Relaxed surfaces of Ba3Cs2Ag18 (R-3m)

Miller indices refer to the conventional cell with roughly a = 5.7 Å, c = 63.3 Å. A slab's termination, or an adsorbate's site, needn't be the most stable one. Unless it was free, the lattice is the bulk crystal's, which may come from another functional.

A (0001) slab (18 Ag, 3 Ba and 2 Cs atoms), relaxed in r2SCAN+rVV10 with the first 15 atoms held:
23
Lattice="5.7493 0 0 -2.8746 4.979 0 0 0 34.7642" pbc="T T F"
Ba 0 3.319 12.711
Ag 0 0 12.793
Ag 2.875 1.66 12.793
Ag 1.437 0.83 15.081
Ag 4.312 0.83 15.081
Ag 2.875 3.32 15.081
Ag 0 0 17.383
Ag 2.875 1.66 17.381
Ba 0 3.319 17.382
Ag 1.438 0.83 19.684
Ag 4.312 0.83 19.684
Ag 2.875 3.319 19.684
Ag 0 0 21.972
Ag 2.875 1.66 21.972
Ba 0 3.319 22.053
Cs 0 3.319 8.045
Ag 1.437 0.83 10.498
Ag 4.312 0.83 10.498
Ag 2.875 3.319 10.498
Ag 1.437 0.83 24.266
Ag 4.312 0.83 24.266
Ag 2.875 3.319 24.266
Cs 0 3.319 26.719

A (10-11) slab (54 Ag, 9 Ba and 6 Cs atoms), relaxed in r2SCAN+rVV10 with the first 26 atoms held:
69
Lattice="5.7493 0 0 -2.8746 20.3729 0 0 0 30.736" pbc="T T F"
Ag 0 16.475 12.621
Cs 0 9.973 13.152
Ag 2.875 7.677 13.34
Ba 0 5.467 13.521
Ag 2.875 3.105 13.714
Ba 0 0.811 13.901
Ag 0 18.89 14.088
Ba 2.875 16.528 14.282
Ag 0 14.318 14.462
Cs 2.875 12.023 14.65
Ag 2.875 5.521 15.182
Ag 2.875 0.946 15.556
Ag 1.438 7.88 15.821
Ag 4.312 7.88 15.821
Ag 0 16.745 15.929
Ag 1.438 3.308 16.195
Ag 4.312 3.308 16.195
Ag -1.438 19.093 16.57
Ag 1.438 19.093 16.57
Ag 0 5.656 16.836
Ag -1.438 14.521 16.944
Ag 1.438 14.521 16.944
Ag 0 1.083 17.21
Ag 2.875 16.88 17.583
Cs 2.875 10.378 18.115
Ag 0 8.083 18.303
Cs 2.875 9.352 7.319
Ba 2.875 5.011 8.45
Ag 0 7.306 8.475
Ba 2.875 0.373 8.76
Ag 0 2.71 8.79
Ba 0 16.092 9.189
Ag 2.875 18.471 9.156
Cs 0 11.481 9.645
Ag 2.875 13.878 9.607
Ag 0 5.14 10.257
Ag 0 0.535 10.59
Ag 1.467 7.509 10.844
Ag 4.282 7.509 10.844
Ag 2.875 16.325 10.985
Ag 1.455 2.899 11.2
Ag 4.295 2.899 11.2
Ag -1.417 18.676 11.567
Ag 1.417 18.676 11.567
Ag 2.875 5.254 11.824
Ag -1.423 14.114 12.007
Ag 1.423 14.114 12.007
Ag 2.875 0.667 12.177
Ba 2.875 5.823 18.555
Ag 0 3.5 18.712
Ba 2.875 1.176 18.907
Ag 2.875 19.269 19.078
Ag 2.875 14.622 19.34
Ba 0 16.83 19.269
Ag 0 5.861 20.465
Ag 1.484 8.167 20.668
Ag 4.265 8.167 20.668
Ag 0 1.313 20.765
Ag 1.477 3.635 21.148
Ag 4.272 3.635 21.148
Ag 2.875 17.141 21.132
Ag -1.395 19.443 21.498
Ag 1.395 19.443 21.498
Ag 2.875 5.981 21.732
Cs 0 11.443 21.693
Ag -1.394 14.879 21.663
Ag 1.394 14.879 21.663
Ag 2.875 1.411 22.067
Ag 0 17.194 22.412

A (01-12) slab (54 Ag, 9 Ba and 6 Cs atoms), relaxed in r2SCAN+rVV10 with the first 33 atoms held:
69
Lattice="5.7493 0 0 0 20.5747 0 0 0 31.7068" pbc="T T F"
Ag 1.437 1.066 12.501
Ag 4.312 1.066 12.501
Ag 2.875 19.237 12.949
Cs 0 9.897 13.104
Ag 1.437 5.594 13.241
Ag 4.312 5.594 13.241
Ag 2.875 12.17 13.475
Ag 2.875 3.191 13.689
Ba 0 14.358 13.833
Ag 2.875 16.697 14.215
Ba 0 18.968 14.587
Ag 2.875 0.665 14.958
Ba 0 3.004 15.34
Ag 2.875 14.171 15.484
Ag 2.875 5.192 15.699
Ag 1.437 11.768 15.932
Ag 4.312 11.768 15.932
Cs 0 7.465 16.07
Ag 2.875 18.7 16.225
Ag 1.437 16.295 16.673
Ag 4.312 16.295 16.673
Ag 2.875 2.655 16.965
Ag 0 13.903 17.122
Ag 1.438 0.263 17.415
Ag 4.312 0.263 17.415
Ag 0 18.434 17.863
Cs 2.875 9.093 18.018
Ag 1.438 4.79 18.155
Ag 4.312 4.79 18.155
Ag 0 11.366 18.389
Ag 0 2.387 18.603
Ba 2.875 13.555 18.747
Ag 0 15.894 19.129
Cs 2.875 11.021 7.59
Ag 0 13.063 8.644
Ba 2.875 15.301 8.805
Ag 0 17.511 9.341
Ba 2.875 19.822 9.531
Ag 0 1.465 10.09
Ba 2.875 3.79 10.304
Ag 0 14.98 10.627
Ag 0 5.964 10.857
Cs 2.875 8.307 10.865
Ag 1.462 12.557 10.995
Ag 4.288 12.557 10.995
Ag 0 19.508 11.32
Ag 1.46 17.121 11.732
Ag 4.29 17.121 11.732
Ag 0 3.453 12.08
Ag 2.875 14.716 12.148
Ba 2.875 18.168 19.535
Ag 0 20.44 19.898
Ba 2.875 2.234 20.288
Ag 0 4.427 20.546
Ag 0 13.356 20.639
Ag 1.476 11.02 20.728
Ag 4.274 11.02 20.728
Ag 0 17.858 21.357
Ag 1.474 15.51 21.54
Ag 4.275 15.51 21.54
Cs 2.875 7.22 21.726
Ag 2.875 13.13 21.905
Ag 0 1.765 22.125
Ag 1.478 20.017 22.296
Ag 4.272 20.017 22.296
Ag 2.875 17.638 22.661
Ag 1.481 3.962 22.85
Ag 4.268 3.962 22.85
Ag 2.875 1.596 23.396

A (02-27) slab (90 Ag, 15 Ba and 10 Cs atoms), relaxed in r2SCAN+rVV10 with the first 43 atoms held:
115
Lattice="5.7493 0 0 2.8746 42.2395 0 0 0 28.1714" pbc="T T F"
Ag 2.875 36.001 12.026
Ag 5.749 12.443 12.191
Ag 2.875 24.391 12.157
Ag 4.312 33.562 12.191
Ag 7.186 33.562 12.191
Ag 5.749 0.843 12.326
Ag 4.312 21.963 12.325
Ag 7.187 21.963 12.325
Ag 5.749 19.523 12.49
Ba 2.875 14.575 12.801
Ba 2.875 3.122 12.977
Ag 2.875 40.413 13.288
Ag 5.749 16.853 13.452
Ag 4.312 37.973 13.453
Ag 7.186 37.973 13.453
Ag 5.749 5.254 13.587
Ag 4.312 26.373 13.587
Ag 7.187 26.373 13.587
Ag 5.749 35.545 13.621
Ag 5.749 23.935 13.752
Cs 2.875 30.663 13.951
Ba 2.875 19.066 14.086
Cs 2.875 7.468 14.22
Ag 5.749 14.197 14.419
Ag 5.749 2.587 14.55
Ag 1.438 11.758 14.585
Ag 4.312 11.758 14.585
Ag 5.749 32.878 14.584
Ag 1.437 0.159 14.719
Ag 4.312 0.159 14.719
Ag 5.749 21.278 14.719
Ag 5.749 39.958 14.884
Ba 2.875 35.01 15.194
Ba 2.875 23.557 15.37
Ag 5.749 18.608 15.681
Ag 1.438 16.168 15.846
Ag 4.312 16.168 15.846
Ag 5.749 37.288 15.846
Ag 1.437 4.569 15.98
Ag 4.312 4.569 15.98
Ag 2.875 13.74 16.015
Ag 5.749 25.689 15.981
Ag 2.875 2.13 16.146
Ba 5.75 4.796 8.276
Cs 5.753 9.718 8.309
Cs 5.751 32.07 8.52
Ag 5.75 41.794 8.664
Ag 2.874 18.234 8.784
Ag 4.358 39.35 8.807
Ag 7.142 39.35 8.807
Ag 2.875 36.905 8.904
Ag 2.876 6.773 8.977
Ag 2.874 25.233 9.041
Ag 4.361 27.638 8.969
Ag 7.136 27.637 8.97
Ba 5.75 20.326 9.103
Ag 2.875 15.541 9.66
Ag 2.875 41.496 9.832
Ag 1.465 1.635 9.931
Ag 4.285 1.635 9.931
Ag 2.876 4.055 9.855
Ag 1.489 13.105 9.941
Ag 4.261 13.106 9.941
Ag 2.875 22.644 9.948
Ag 2.875 34.296 9.862
Ba 5.75 36.408 10.293
Ba 5.749 24.936 10.516
Ag 2.875 20.013 10.88
Ag 5.749 15.196 10.98
Ag 1.45 17.555 11.097
Ag 4.3 17.555 11.097
Ag 2.875 38.713 11.084
Ag 1.404 6.052 11.236
Ag 4.346 6.053 11.236
Ag 2.874 27.073 11.269
Ag 5.749 3.558 11.35
Cs 2.88 9.995 11.437
Ba 5.749 40.884 11.674
Cs 5.748 29.422 11.767
Cs 5.75 8.709 16.404
Ba 2.875 39.486 16.498
Cs 2.869 28.136 16.735
Ag 5.749 34.573 16.821
Ag 2.875 11.058 16.902
Ag 4.345 32.079 16.936
Ag 7.152 32.078 16.935
Ag 1.45 20.577 17.075
Ag 4.299 20.577 17.075
Ag 5.749 41.658 17.087
Ag 5.749 22.935 17.191
Ag 2.874 18.118 17.292
Ba 5.75 13.196 17.655
Ba 5.749 1.723 17.879
Ag 2.874 15.487 18.223
Ag 4.261 25.027 18.23
Ag 7.237 25.026 18.23
Ag 4.285 36.496 18.24
Ag 7.213 36.496 18.241
Ag 2.874 3.835 18.31
Ag 2.874 34.076 18.316
Ag 5.749 38.875 18.34
Ag 2.874 22.59 18.511
Ag 2.875 12.898 19.13
Ba 5.749 17.806 19.068
Ag 1.389 10.494 19.202
Ag 4.363 10.494 19.202
Ag 2.873 31.359 19.194
Ag 2.874 1.226 19.268
Ag 2.875 19.897 19.388
Ag 4.266 41.021 19.364
Ag 7.232 41.021 19.365
Ag 2.874 38.577 19.508
Cs 5.748 6.061 19.651
Cs 5.746 28.414 19.863
Ba 5.748 33.335 19.895

A (1 1 -2 12) slab (90 Ag, 15 Ba and 10 Cs atoms), relaxed in r2SCAN+rVV10 with the first 33 atoms held:
115
Lattice="9.958 0 0 3.3193 23.3349 0 0 0 28.6538" pbc="T T F"
Ag 5.809 10.966 12.183
Ag 10.788 10.966 12.183
Cs 8.298 8.254 12.299
Ag 4.979 3.161 12.719
Ag 3.319 21.088 12.96
Ag 8.299 15.666 13.193
Ag 3.32 10.258 13.434
Cs 9.958 5.166 13.854
Ag 2.49 2.453 13.969
Ag 7.469 2.453 13.97
Ag 4.979 23.079 14.087
Ag 11.618 23.079 14.087
Ba 8.298 23.15 14.127
Ag 5.809 20.38 14.211
Ag 10.788 20.38 14.21
Ba 3.319 17.669 14.327
Ag 6.639 17.668 14.326
Ag 9.958 17.67 14.327
Ag 5.809 14.958 14.444
Ag 10.788 14.958 14.443
Ba 8.298 12.188 14.526
Ag 4.979 12.259 14.567
Ag 11.618 12.259 14.567
Ag 5.809 9.55 14.684
Ag 10.788 9.55 14.685
Cs 3.319 6.837 14.8
Ag 9.958 1.745 15.22
Ag 8.298 19.672 15.461
Ag 3.32 14.25 15.694
Ag 8.299 8.842 15.935
Cs 4.979 3.749 16.355
Ag 2.49 1.036 16.471
Ag 7.469 1.037 16.47
Cs 9.89 3.948 6.466
Ag 8.296 18.459 8.506
Cs 9.99 8.997 8.555
Ag 3.314 12.876 8.774
Ba 3.315 20.508 9.08
Ag 1.669 2.512 9.214
Ag 8.245 2.533 9.238
Ba 4.965 3.152 9.165
Ag 2.257 5.348 9.155
Ag 7.613 5.469 9.293
Ba 8.298 15.052 9.297
Ag 6.672 20.531 9.31
Ag 9.915 20.535 9.311
Ag 5.791 23.228 9.274
Ag 10.789 23.236 9.268
Ag 4.864 15.088 9.501
Ag 11.736 15.103 9.489
Ag 5.837 17.787 9.496
Ag 10.757 17.794 9.496
Ag 5.803 12.405 9.781
Ag 10.792 12.428 9.791
Cs 4.407 8.383 10.018
Ag 9.935 4.435 10.354
Ag 8.293 22.52 10.443
Ag 3.319 17.125 10.641
Ag 8.295 11.702 10.924
Ag 3.383 1.213 11.544
Ag 6.564 1.212 11.544
Ba 9.952 1.137 11.611
Ag 2.506 3.921 11.561
Ag 7.431 3.923 11.586
Ag 5.8 21.804 11.704
Ag 10.793 21.808 11.702
Ag 4.916 19.123 11.789
Ba 8.296 19.059 11.784
Ag 11.678 19.123 11.791
Ag 5.788 16.373 11.931
Ag 10.805 16.369 11.926
Ba 3.315 13.576 11.989
Ag 6.692 13.717 12.045
Ag 9.893 13.712 12.057
Ag 6.703 21.625 16.596
Ag 9.905 21.621 16.609
Ag 5.792 18.969 16.727
Ag 10.809 18.965 16.723
Ba 3.323 21.761 16.665
Ag 4.919 16.215 16.863
Ag 11.681 16.215 16.865
Ba 8.301 16.279 16.87
Ba 3.326 10.866 17.042
Ag 5.804 13.529 16.952
Ag 10.796 13.534 16.95
Ag 5.846 8.08 17.068
Ag 10.772 8.081 17.093
Ag 6.713 10.791 17.11
Ag 9.894 10.79 17.11
Ag 4.982 0.301 17.73
Ag 3.32 18.213 18.013
Ag 8.304 12.818 18.211
Ag 3.343 7.568 18.3
Cs 8.87 3.62 18.636
Ag 5.805 22.91 18.863
Ag 10.794 22.933 18.872
Ag 5.84 17.544 19.157
Ag 10.76 17.551 19.158
Ag 4.86 20.235 19.165
Ag 11.732 20.25 19.153
Ag 6.682 14.803 19.343
Ag 9.924 14.807 19.344
Ag 5.664 6.534 19.361
Ag 1.65 9.49 19.44
Ag 5.033 9.47 19.416
Ag 5.807 12.101 19.386
Ag 10.805 12.109 19.379
Ba 8.299 20.286 19.357
Ag 1.062 6.655 19.498
Ba 8.313 8.851 19.489
Ba 3.324 14.83 19.574
Ag 3.325 22.462 19.88
Cs 3.287 3.006 20.098
Ag 8.301 16.879 20.147
Cs 3.387 8.055 22.188

A (11-20) slab (72 Ag, 12 Ba and 8 Cs atoms), relaxed in r2SCAN+rVV10 with the first 38 atoms held:
92
Lattice="9.958 0 0 3.3193 20.3052 0 0 0 27.878" pbc="T T F"
Ba 0 0 12.502
Ag 3.319 -0.001 12.502
Ag 6.639 0.001 12.502
Ag 4.979 2.301 12.502
Ag 3.319 4.59 12.502
Ag 6.639 4.589 12.502
Ba 9.958 4.671 12.502
Ag 4.979 6.889 12.502
Cs 9.958 9.192 12.502
Cs 3.319 11.113 12.502
Ag 8.299 13.416 12.502
Ba 3.319 15.634 12.502
Ag 6.639 15.716 12.502
Ag 9.958 15.716 12.502
Ag 8.299 18.004 12.502
Ag 2.49 2.301 13.939
Ag 7.469 2.301 13.939
Ag 2.49 6.889 13.939
Ag 7.469 6.889 13.939
Ag 5.809 13.416 13.939
Ag 10.788 13.416 13.939
Ag 5.809 18.004 13.939
Ag 10.788 18.004 13.939
Ag 1.66 0.001 15.376
Ba 4.979 0 15.376
Ag 8.298 -0.001 15.376
Ag 9.958 2.301 15.376
Ag 1.66 4.589 15.376
Ag 8.298 4.59 15.376
Ba 4.979 4.671 15.376
Ag 9.958 6.889 15.376
Cs 4.979 9.192 15.376
Cs 8.298 11.113 15.376
Ag 3.32 13.416 15.376
Ba 8.298 15.634 15.376
Ag 4.979 15.716 15.376
Ag 11.618 15.716 15.376
Ag 3.32 18.004 15.376
Ag 7.401 2.323 8.365
Ag 5.876 17.982 8.365
Ag 7.518 7.11 8.465
Ag 5.76 13.196 8.465
Cs 4.425 9.441 8.866
Cs 8.852 10.865 8.866
Ba 4.979 0 9.451
Ag 8.452 4.643 9.524
Ba 5.052 4.728 9.511
Ba 8.225 15.577 9.511
Ag 4.826 15.662 9.524
Ag 1.566 0 9.676
Ag 8.392 0 9.676
Ag 9.984 2.309 9.687
Ag 1.583 4.601 9.74
Ag 11.695 15.704 9.74
Ag 3.293 17.996 9.687
Ag 10.014 6.921 9.795
Ag 3.264 13.384 9.795
Ag 2.532 2.29 11.014
Ag 10.746 18.015 11.014
Ag 7.466 2.336 11.077
Ag 2.503 6.882 11.115
Ag 7.438 6.886 11.139
Ag 5.839 13.419 11.139
Ag 10.774 13.423 11.115
Ag 5.812 17.969 11.077
Ag 2.459 6.886 16.739
Ag 10.818 13.419 16.739
Ag 2.487 2.336 16.801
Ag 7.482 6.882 16.763
Ag 5.795 13.423 16.763
Ag 10.791 17.969 16.801
Ag 7.511 2.29 16.864
Ag 5.767 18.015 16.864
Ag 6.562 4.601 18.138
Ag 5.035 6.921 18.083
Ag 8.243 13.384 18.083
Ag 6.716 15.704 18.138
Ag 3.413 0 18.202
Ag 6.545 0 18.202
Ag 5.005 2.309 18.191
Ag 8.272 17.996 18.191
Ba 0 0 18.427
Ag 3.473 4.643 18.354
Ba 10.032 4.728 18.367
Ba 3.246 15.577 18.367
Ag 9.805 15.662 18.354
Cs 9.404 9.441 19.012
Cs 3.873 10.865 19.012
Ag 2.539 7.11 19.413
Ag 10.739 13.196 19.413
Ag 2.422 2.323 19.513
Ag 10.855 17.982 19.513

A (1 1 -2 12) slab (90 Ag, 15 Ba and 10 Cs atoms), relaxed in r2SCAN+rVV10 with the first 39 atoms held:
115
Lattice="9.958 0 0 3.3193 23.3349 0 0 0 29.1203" pbc="T T F"
Ba 8.298 15.021 12.258
Ag 4.979 15.092 12.299
Ag 11.618 15.092 12.299
Ag 5.809 12.383 12.416
Ag 10.788 12.383 12.417
Cs 3.319 9.67 12.532
Ag 9.958 4.578 12.952
Ag 8.298 22.505 13.193
Ag 3.32 17.083 13.426
Ag 8.299 11.675 13.667
Cs 4.979 6.582 14.087
Ag 2.49 3.869 14.203
Ag 7.469 3.87 14.202
Ag 3.319 1.161 14.32
Ag 6.639 1.161 14.32
Ba 9.958 1.232 14.361
Ag 5.809 21.796 14.443
Ag 10.788 21.796 14.444
Ag 4.979 19.086 14.561
Ba 8.298 19.085 14.56
Ag 11.618 19.085 14.56
Ag 5.809 16.375 14.676
Ag 10.788 16.374 14.677
Ba 3.319 13.604 14.76
Ag 6.639 13.675 14.8
Ag 9.958 13.675 14.8
Ag 5.809 10.966 14.918
Ag 10.788 10.966 14.917
Cs 8.298 8.254 15.033
Ag 4.979 3.161 15.453
Ag 3.319 21.088 15.694
Ag 8.299 15.666 15.927
Ag 3.32 10.258 16.168
Cs 9.958 5.166 16.588
Ag 2.49 2.453 16.704
Ag 7.469 2.453 16.704
Ag 4.979 23.079 16.822
Ag 11.618 23.079 16.822
Ba 8.298 23.15 16.862
Cs 4.966 5.623 6.725
Cs 3.31 11.04 8.375
Ag 4.973 1.964 8.561
Ag 8.299 14.321 9.021
Ba 8.296 21.824 9.274
Ag 6.706 3.935 9.424
Ag 3.26 3.962 9.424
Ba 9.971 4.567 9.377
Ag 7.304 6.726 9.432
Ag 2.502 1.228 9.482
Ag 7.447 1.216 9.481
Ag 2.67 6.86 9.5
Ag 4.84 21.84 9.54
Ag 11.754 21.838 9.539
Ba 3.32 16.579 9.617
Ag 6.741 16.519 9.731
Ag 9.856 16.52 9.729
Ag 5.781 19.233 9.755
Ag 10.814 19.232 9.756
Ag 5.795 13.817 9.987
Ag 10.807 13.822 9.984
Cs 8.383 10.355 10.173
Ag 9.956 0.592 10.633
Ag 4.979 5.839 10.592
Ag 8.297 18.506 10.918
Ag 3.32 13.162 11.185
Ag 8.365 2.606 11.748
Ba 4.974 2.536 11.833
Ag 1.585 2.606 11.755
Ag 2.478 5.283 11.793
Ag 7.48 5.283 11.799
Ag 5.786 23.199 11.939
Ag 10.809 23.196 11.942
Ba 3.318 20.478 12.038
Ag 6.702 20.526 12.043
Ag 9.891 20.526 12.042
Ag 5.802 17.78 12.161
Ag 10.793 17.78 12.162
Ag 5.804 20.391 16.958
Ag 10.795 20.391 16.959
Ag 6.706 17.645 17.078
Ag 9.895 17.644 17.077
Ba 3.321 17.693 17.082
Ag 5.787 14.975 17.178
Ag 10.81 14.972 17.181
Ag 5.797 9.553 17.321
Ag 10.8 9.553 17.327
Ba 8.303 12.299 17.287
Ag 4.912 12.23 17.372
Ag 11.693 12.23 17.365
Ag 9.958 1.674 17.935
Ag 8.3 19.665 18.203
Ag 8.298 8.997 18.529
Ag 3.321 14.243 18.487
Cs 4.894 4.481 18.948
Ag 2.47 1.014 19.136
Ag 7.483 1.019 19.134
Ag 5.782 18.939 19.365
Ag 10.815 18.938 19.365
Ag 6.741 21.651 19.391
Ag 9.856 21.652 19.389
Ba 3.319 21.592 19.503
Ag 10.607 7.976 19.62
Ag 5.83 13.62 19.639
Ag 10.775 13.607 19.639
Ag 4.843 16.333 19.581
Ag 11.757 16.331 19.58
Ag 5.974 8.11 19.689
Ba 3.307 10.269 19.743
Ag 6.571 10.9 19.696
Ag 10.017 10.873 19.696
Ba 8.301 16.346 19.847
Ag 4.978 0.515 20.1
Ag 8.304 12.872 20.559
Cs 9.968 3.796 20.745
Cs 8.311 9.213 22.395

A (11-26) slab (72 Ag, 12 Ba and 8 Cs atoms), relaxed in r2SCAN+rVV10 with the first 40 atoms held:
92
Lattice="9.958 0 0 3.3193 21.1035 0 0 0 28.697" pbc="T T F"
Ag 9.958 5.845 12.076
Ag 2.49 1.04 12.21
Ag 7.469 1.04 12.209
Ag 8.299 17.323 12.339
Ag 5.809 12.517 12.472
Ag 10.788 12.517 12.471
Cs 4.979 8.061 12.704
Ba 3.319 19.537 12.966
Ag 6.639 19.536 12.965
Ag 9.958 19.538 12.966
Cs 8.298 9.91 13.227
Ag 2.49 5.453 13.46
Ag 7.469 5.454 13.459
Ag 4.979 0.648 13.593
Ag 5.809 16.931 13.722
Ag 10.788 16.931 13.721
Ag 3.32 12.126 13.855
Ag 3.319 2.85 14.216
Ag 6.639 2.85 14.216
Ba 9.958 2.928 14.238
Ag 4.979 14.338 14.481
Ba 8.298 14.259 14.459
Ag 11.618 14.338 14.481
Ag 4.979 5.062 14.842
Ag 2.49 0.257 14.975
Ag 7.469 0.256 14.976
Ag 3.32 16.54 15.104
Ag 5.809 11.734 15.237
Ag 10.788 11.734 15.238
Cs 9.958 7.278 15.47
Ag 4.979 18.755 15.732
Ba 8.298 18.754 15.731
Ag 11.618 18.753 15.731
Cs 3.319 9.126 15.993
Ag 2.49 4.67 16.225
Ag 7.469 4.67 16.226
Ag 3.319 20.968 16.358
Ag 5.809 16.148 16.487
Ag 10.788 16.148 16.488
Ag 8.299 11.343 16.621
Cs 9.92 4.392 8.263
Ag 5.915 18.426 8.367
Ag 3.282 13.653 8.652
Ba 8.254 15.812 8.792
Ag 4.875 15.885 8.965
Ag 11.702 15.917 9.062
Ag 7.383 1.785 9.576
Ag 3.315 18.106 9.644
Ag 5.75 13.333 9.815
Ag 10.76 13.381 9.799
Cs 2.617 10.207 9.966
Ba 8.304 20.353 10.029
Ag 4.89 20.335 10.237
Ag 11.728 20.324 10.199
Ag 2.435 6.204 10.777
Ag 7.525 6.251 10.818
Ag 9.974 1.431 10.876
Ag 10.736 17.78 10.895
Ag 5.799 17.713 10.989
Ag 8.288 12.963 11.094
Ba 4.981 3.785 11.262
Ag 8.36 3.639 11.447
Ag 1.586 3.608 11.493
Ba 3.312 14.986 11.703
Ag 6.663 15.147 11.71
Ag 9.92 15.177 11.708
Ag 1.636 2.041 16.987
Ag 8.336 2.011 16.989
Ba 4.987 2.202 16.995
Ag 9.897 13.549 17.25
Ag 6.712 13.58 17.204
Ba 3.317 13.403 17.435
Ag 9.968 4.225 17.603
Ag 5.819 20.578 17.708
Ag 8.283 15.756 17.821
Ag 10.84 20.511 17.802
Ag 10.731 10.937 17.879
Ag 5.864 10.984 17.92
Ag 6.728 17.956 18.46
Ag 9.848 17.967 18.498
Cs 5.682 6.981 18.731
Ba 3.314 17.938 18.668
Ag 7.497 3.806 18.898
Ag 2.548 3.855 18.882
Ag 10.874 15.403 19.121
Ag 8.303 20.185 19.053
Ag 6.554 1.271 19.635
Ag 3.423 1.303 19.732
Ba 10.003 1.376 19.905
Ag 5.016 3.535 20.045
Ag 5.703 19.866 20.33
Cs 8.337 12.795 20.434
